Relaxed surfaces of CaTlPb2SnV3O12 (P-1)

Miller indices refer to the conventional cell with roughly a = 10.2 Å, b = 10.2 Å, c = 7.5 Å, alpha = 90.0°, beta = 89.5°, gamma = 119.7°. A slab's termination, or an adsorbate's site, needn't be the most stable one. Unless it was free, the lattice is the bulk crystal's, which may come from another functional.

A (001) slab (4 Ca, 48 O, 8 Pb, 4 Sn, 4 Tl and 12 V atoms), relaxed in r2SCAN:
80
Lattice="10.0487 0 0 -4.8725 8.7493 0 0 0 30.1099" pbc="T T F"
Tl 0.068 5.85 7.551
O 2.724 6.576 8.22
O -1.495 7.912 8.152
O -0.983 3.263 8.305
O 3.879 1.569 9.484
O 4.214 4.567 9.549
Pb 1.334 2.443 9.611
V 2.922 5.615 9.577
V -1.025 8.638 9.564
V -1.741 3.541 9.742
Pb 2.6 8.731 9.689
O 6.799 2.821 9.83
O 1.41 4.718 9.827
Sn -3.421 6.597 9.753
O -1.751 5.304 10.031
O 0.524 7.946 10.05
O -2.266 8.136 10.715
O -0.662 2.744 10.91
O 3.087 6.783 10.875
Ca 4.839 2.974 11.058
Ca 0.181 6.022 11.427
O 2.283 2.339 11.731
O 6.004 5.951 11.71
O 7.463 0.817 12.029
O 4.712 1.005 12.693
O 7.39 3.705 12.842
O 3.643 4.437 12.823
Sn -1.16 2.257 12.942
V 2.203 3.474 13.036
O 0.774 4.369 12.958
V -2.962 5.425 12.987
O -1.559 6.392 12.959
V 6.228 0.252 13.133
Pb 3.987 6.637 13.13
O 1.308 7.317 13.051
Pb 2.652 0.179 13.208
O 6.216 5.751 14.361
O 2.311 2.573 14.459
O 6.717 0.732 14.664
Tl 5.212 3.127 15.007
Tl 0.166 5.957 15.103
O -1.339 8.352 15.446
O -0.837 3.333 15.749
O 3.068 6.511 15.651
Pb 7.599 0.156 16.902
V 4.023 0.083 16.977
Pb 1.391 2.447 16.979
O 4.071 1.767 17.059
V -1.708 3.659 17.123
V 3.175 5.61 17.074
O 6.937 2.692 17.151
O 4.604 4.715 17.152
Sn -3.51 6.827 17.168
O 1.735 4.647 17.286
O -2.011 5.379 17.268
O 0.666 8.079 17.417
O -2.085 8.267 18.081
O -0.625 3.133 18.399
O 3.096 6.745 18.379
Ca 5.197 3.062 18.683
Ca 0.539 6.11 19.052
O 2.291 2.302 19.235
O 6.04 6.34 19.2
O 7.644 0.948 19.395
O 4.854 1.138 20.059
O 7.13 3.78 20.079
O 3.968 4.366 20.283
O -1.421 6.263 20.28
Pb 2.778 0.353 20.421
Sn -1.249 2.487 20.357
V -2.929 5.543 20.368
V 6.403 0.446 20.546
V 2.456 3.469 20.533
Pb 4.044 6.641 20.499
O 1.165 4.517 20.561
O 1.499 7.515 20.626
O 6.361 5.821 21.805
O 2.654 2.508 21.89
O 6.873 1.172 21.958
Tl 5.31 3.234 22.559

A (001) slab (4 Ca, 48 O, 8 Pb, 4 Sn, 4 Tl and 12 V atoms), relaxed in r2SCAN:
80
Lattice="10.0487 0 0 -4.8725 8.7493 0 0 0 29.9454" pbc="T T F"
Tl 5.154 3.089 7.607
O -1.466 8.219 8.103
O -0.9 3.302 8.184
O 2.956 6.513 8.187
V 3.973 0.014 9.517
O 4.071 1.731 9.508
O 6.804 2.892 9.537
O 4.433 4.549 9.505
V 3.086 5.591 9.545
Pb 2.721 8.665 9.539
Pb 1.358 2.476 9.555
V -1.694 3.597 9.569
Sn -3.303 6.723 9.655
O 1.613 4.672 9.861
O -1.742 5.335 9.942
O 0.637 8.007 9.933
O -2.105 8.178 10.685
O -0.673 2.78 10.776
O 3.214 6.803 10.802
Ca 5.103 3.04 11.182
Ca 0.222 6.038 11.236
O 6.047 6.108 11.621
O 2.17 2.251 11.738
O 7.427 0.874 11.861
O 4.713 1.026 12.632
O 7.227 3.691 12.572
O 3.678 4.409 12.671
Sn -1.245 2.3 12.79
V -2.962 5.44 12.849
O 0.815 4.431 12.856
O -1.505 6.309 12.862
O 1.324 7.323 12.91
V 6.241 0.256 13.003
V 2.206 3.488 12.95
Pb 2.653 0.188 13.077
Pb 3.994 6.611 13.1
O 6.242 5.717 14.25
O 2.32 2.68 14.426
O 6.774 0.726 14.515
Tl 5.204 3.121 14.981
Tl 0.175 5.963 14.964
O -1.396 8.358 15.431
O 3.059 6.404 15.52
O -0.864 3.367 15.695
Pb 1.384 2.473 16.845
V 4.009 0.079 16.942
Pb 7.598 0.147 16.868
O 4.054 1.761 17.036
V 3.173 5.596 16.995
O 6.883 2.775 17.083
V -1.709 3.644 17.096
O 4.563 4.653 17.09
Sn -3.425 6.784 17.156
O 1.7 4.675 17.275
O 0.665 8.058 17.313
O -1.849 5.393 17.373
O -2.049 8.21 18.084
O 3.209 6.833 18.208
O -0.669 2.976 18.324
Ca 5.156 3.046 18.709
Ca 0.275 6.044 18.763
O 2.164 2.281 19.144
O 6.052 6.304 19.169
O 7.483 0.906 19.261
O 4.741 1.077 20.013
O 7.12 3.749 20.003
O 3.765 4.412 20.084
Sn 8.682 2.361 20.29
V 6.277 0.321 20.428
Pb 2.657 0.419 20.406
V 2.292 3.493 20.401
O 0.945 4.535 20.441
V -2.977 5.487 20.376
O -1.425 6.192 20.408
Pb 4.02 6.608 20.39
O 1.307 7.353 20.437
O 6.844 0.865 21.843
O 2.422 2.571 21.759
O 6.278 5.782 21.762
Tl 0.224 5.995 22.338

A (001) slab (2 Ca, 24 O, 4 Pb, 2 Sn, 2 Tl and 6 V atoms), relaxed in r2SCAN:
40
Lattice="10.0487 0 0 -4.8725 8.7493 0 0 0 22.4416" pbc="T T F"
Tl 5.125 3.06 7.549
O -0.857 3.375 8.182
O 2.873 6.412 8.162
O -1.538 8.09 8.167
O 4.101 1.65 9.442
O 6.806 2.889 9.437
O 4.398 4.496 9.447
Pb 1.273 2.473 9.506
V -1.711 3.62 9.549
V 3.059 5.537 9.537
Pb 2.675 8.634 9.469
V -0.906 8.698 9.536
Sn -3.324 6.749 9.675
O 1.594 4.639 9.936
O 0.62 7.92 9.944
O -1.791 5.346 9.976
O -2.109 8.17 10.744
O -0.718 2.792 10.762
O 3.264 6.798 10.755
Ca 5.132 2.991 11.129
Ca 0.179 5.982 11.312
O 7.42 0.802 11.698
O 2.046 2.174 11.686
O 6.029 6.181 11.679
O 4.691 1.052 12.497
O 7.102 3.626 12.466
O 3.717 4.334 12.505
Sn 8.635 2.223 12.766
V 6.217 0.275 12.906
V 2.252 3.436 12.905
V 7.022 5.352 12.892
Pb 4.038 6.499 12.935
Pb 2.636 0.339 12.972
O 0.912 4.476 12.994
O -1.495 6.084 13.005
O 1.21 7.323 12.999
O 6.849 0.883 14.274
O 2.438 2.56 14.279
O 6.168 5.598 14.259
Tl 0.186 5.912 14.893

A (001) slab with OH added as an adsorbate (2 Ca, 1 H, 25 O, 4 Pb, 2 Sn, 2 Tl and 6 V atoms, net moment 1 μB), relaxed in r2SCAN with the first 21 atoms held:
42
Lattice="-4.8725 8.7493 0 -10.0487 0 0 0 0 22.4416" pbc="T T F"
Tl -4.924 3.06 6.299
O -10.906 3.375 6.932
O -7.176 6.412 6.912
O -11.587 8.09 6.917
O -5.947 1.65 8.192
O -3.243 2.889 8.187
O -5.65 4.496 8.197
Pb -7.373 8.634 8.219
Pb -8.776 2.473 8.256
V -11.759 3.62 8.299
V -6.99 5.537 8.287
V -10.955 8.698 8.286
Sn -13.373 6.749 8.425
O -8.455 4.639 8.686
O -11.84 5.346 8.726
O -9.428 7.92 8.694
O -10.767 2.792 9.512
O -6.784 6.798 9.505
O -12.158 8.17 9.494
Ca -4.917 2.991 9.879
Ca -9.87 5.982 10.062
O -2.718 0.887 10.334
O -7.928 2.204 10.403
O -4.015 6.22 10.442
O -2.999 3.65 11.19
O -6.285 4.315 11.288
O -5.311 1.133 11.362
Sn -1.494 2.193 11.446
V -7.759 3.446 11.646
V -3.036 5.372 11.646
Pb -7.518 0.349 11.733
V -3.807 0.363 11.657
O -9.083 4.519 11.716
O -11.526 6.043 11.745
Pb -6.006 6.543 11.698
O -10.178 0.594 11.808
O -8.843 7.429 11.793
H -10.278 0.493 12.766
O -2.909 1.068 12.89
O -7.648 2.555 13.025
O -3.858 5.636 13.029
Tl -9.88 5.867 13.624

A (001) slab with OH added as an adsorbate (2 Ca, 1 H, 25 O, 4 Pb, 2 Sn, 2 Tl and 6 V atoms, net moment 1 μB), relaxed in r2SCAN with the first 21 atoms held:
42
Lattice="-4.8725 8.7493 0 -10.0487 0 0 0 0 22.4416" pbc="T T F"
Tl -4.924 3.06 6.299
O -10.906 3.375 6.932
O -7.176 6.412 6.912
O -11.587 8.09 6.917
O -5.947 1.65 8.192
O -3.243 2.889 8.187
O -5.65 4.496 8.197
Pb -7.373 8.634 8.219
Pb -8.776 2.473 8.256
V -11.759 3.62 8.299
V -6.99 5.537 8.287
V -10.955 8.698 8.286
Sn -13.373 6.749 8.425
O -8.455 4.639 8.686
O -11.84 5.346 8.726
O -9.428 7.92 8.694
O -10.767 2.792 9.512
O -6.784 6.798 9.505
O -12.158 8.17 9.494
Ca -4.917 2.991 9.879
Ca -9.87 5.982 10.062
O -2.766 0.866 10.313
O -7.96 2.17 10.423
O -4.012 6.224 10.45
O -2.988 3.646 11.119
O -6.296 4.325 11.273
O -5.353 1.066 11.375
Sn -1.557 2.255 11.532
V -3.803 0.309 11.632
V -7.777 3.436 11.64
V -3.018 5.369 11.636
Pb -7.439 0.322 11.726
O -9.093 4.502 11.683
O -11.542 6.108 11.738
Pb -6.025 6.497 11.695
O -8.761 7.391 11.732
O -2.863 1.028 12.851
O -7.646 2.572 13.029
O -3.856 5.589 13.014
O -11.163 3.289 13.274
Tl -10.043 5.475 13.763
H -1.679 2.869 13.937

A (001) slab with OH added as an adsorbate (2 Ca, 1 H, 25 O, 4 Pb, 2 Sn, 2 Tl and 6 V atoms, net moment 1 μB), relaxed in r2SCAN with the first 21 atoms held:
42
Lattice="-4.8725 8.7493 0 -10.0487 0 0 0 0 22.4416" pbc="T T F"
Tl -4.924 3.06 6.299
O -10.906 3.375 6.932
O -7.176 6.412 6.912
O -11.587 8.09 6.917
O -5.947 1.65 8.192
O -3.243 2.889 8.187
O -5.65 4.496 8.197
Pb -7.373 8.634 8.219
Pb -8.776 2.473 8.256
V -11.759 3.62 8.299
V -6.99 5.537 8.287
V -10.955 8.698 8.286
Sn -13.373 6.749 8.425
O -8.455 4.639 8.686
O -11.84 5.346 8.726
O -9.428 7.92 8.694
O -10.767 2.792 9.512
O -6.784 6.798 9.505
O -12.158 8.17 9.494
Ca -4.917 2.991 9.879
Ca -9.87 5.982 10.062
O -2.733 0.786 10.393
O -7.991 2.187 10.432
O -4.005 6.2 10.459
O -5.261 1.034 11.086
O -2.936 3.67 11.225
O -6.352 4.349 11.256
Sn -1.623 2.143 11.37
V -7.812 3.432 11.651
V -13.04 5.416 11.664
Pb -6.049 6.525 11.664
O -8.652 7.334 11.675
Pb -7.281 0.334 11.827
O -9.167 4.45 11.752
O -11.515 6.171 11.752
V -3.92 0.251 11.896
O -2.741 1.107 12.863
O -7.576 2.53 13.02
O -3.801 5.642 13.051
O -9.967 8.703 13.43
Tl -9.903 6.022 13.723
H -5.072 0.678 14.067

A (001) slab (2 Ca, 24 O, 4 Pb, 2 Sn, 2 Tl and 6 V atoms), relaxed in HSE06+D4 with the first 21 atoms held:
40
Lattice="-4.8725 8.7493 0 -10.0487 0 0 0 0 22.4416" pbc="T T F"
Tl -4.924 3.06 6.299
O -10.906 3.375 6.932
O -7.176 6.412 6.912
O -11.587 8.09 6.917
O -5.947 1.65 8.192
O -3.243 2.889 8.187
O -5.65 4.496 8.197
Pb -7.373 8.634 8.219
Pb -8.776 2.473 8.256
V -11.759 3.62 8.299
V -6.99 5.537 8.287
V -10.955 8.698 8.286
Sn -13.373 6.749 8.425
O -8.455 4.639 8.686
O -11.84 5.346 8.726
O -9.428 7.92 8.694
O -10.767 2.792 9.512
O -6.784 6.798 9.505
O -12.158 8.17 9.494
Ca -4.917 2.991 9.879
Ca -9.87 5.982 10.062
O -8.013 2.182 10.437
O -4.013 6.177 10.432
O -2.628 0.792 10.457
O -5.355 1.059 11.222
O -2.956 3.623 11.195
O -6.333 4.328 11.233
Sn -1.424 2.223 11.497
V -3.847 0.275 11.645
V -7.793 3.447 11.64
V -3.022 5.336 11.628
Pb -7.404 0.359 11.696
O -9.104 4.492 11.732
O -11.547 6.035 11.739
Pb -5.994 6.482 11.658
O -8.883 7.345 11.732
O -3.251 0.857 13.019
O -7.607 2.597 13.01
O -3.851 5.571 12.992
Tl -9.864 5.903 13.669

A (001) slab with OH added as an adsorbate (2 Ca, 1 H, 25 O, 4 Pb, 2 Sn, 2 Tl and 6 V atoms, net moment 1 μB), relaxed in HSE06+D4 with the first 21 atoms held:
42
Lattice="-4.8725 8.7493 0 -10.0487 0 0 0 0 22.4416" pbc="T T F"
Tl -4.924 3.06 6.299
O -10.906 3.375 6.932
O -7.176 6.412 6.912
O -11.587 8.09 6.917
O -5.947 1.65 8.192
O -3.243 2.889 8.187
O -5.65 4.496 8.197
Pb -7.373 8.634 8.219
Pb -8.776 2.473 8.256
V -11.759 3.62 8.299
V -6.99 5.537 8.287
V -10.955 8.698 8.286
Sn -13.373 6.749 8.425
O -8.455 4.639 8.686
O -11.84 5.346 8.726
O -9.428 7.92 8.694
O -10.767 2.792 9.512
O -6.784 6.798 9.505
O -12.158 8.17 9.494
Ca -4.917 2.991 9.879
Ca -9.87 5.982 10.062
O -2.715 0.872 10.332
O -7.94 2.212 10.403
O -4.006 6.205 10.441
O -2.992 3.644 11.166
O -5.312 1.121 11.321
O -6.301 4.322 11.252
Sn -1.503 2.182 11.417
V -3.821 0.353 11.635
V -7.76 3.457 11.627
V -3.025 5.355 11.627
Pb -7.504 0.364 11.707
O -9.073 4.519 11.702
O -11.532 6.021 11.727
Pb -5.993 6.536 11.668
O -10.199 0.599 11.827
O -8.855 7.438 11.768
H -10.279 0.515 12.784
O -2.97 1.04 12.878
O -7.628 2.596 13.002
O -3.825 5.598 13.005
Tl -9.886 5.837 13.639
